Relaxed structures from a DFT study of the gas-phase oxidative addition NiCl2 + SiH4 → NiH(SiH3)Cl2

They can include metastable forms and fragments. Learned potentials proposed many of the starting structures.

A free molecule (2 Cl, 4 H, 1 Ni and 1 Si atoms, singlet), relaxed in ωB97X-D3(BJ):
8
pbc="F F F"
Ni -0.013 0.944 -0.731
Cl 0.884 -0.541 -1.902
Cl -0.903 2.291 0.574
H 0.049 2.091 -1.8
Si 0.005 -0.962 0.748
H -0.797 -2.039 0.134
H -0.64 -0.456 1.981
H 1.414 -1.327 0.997
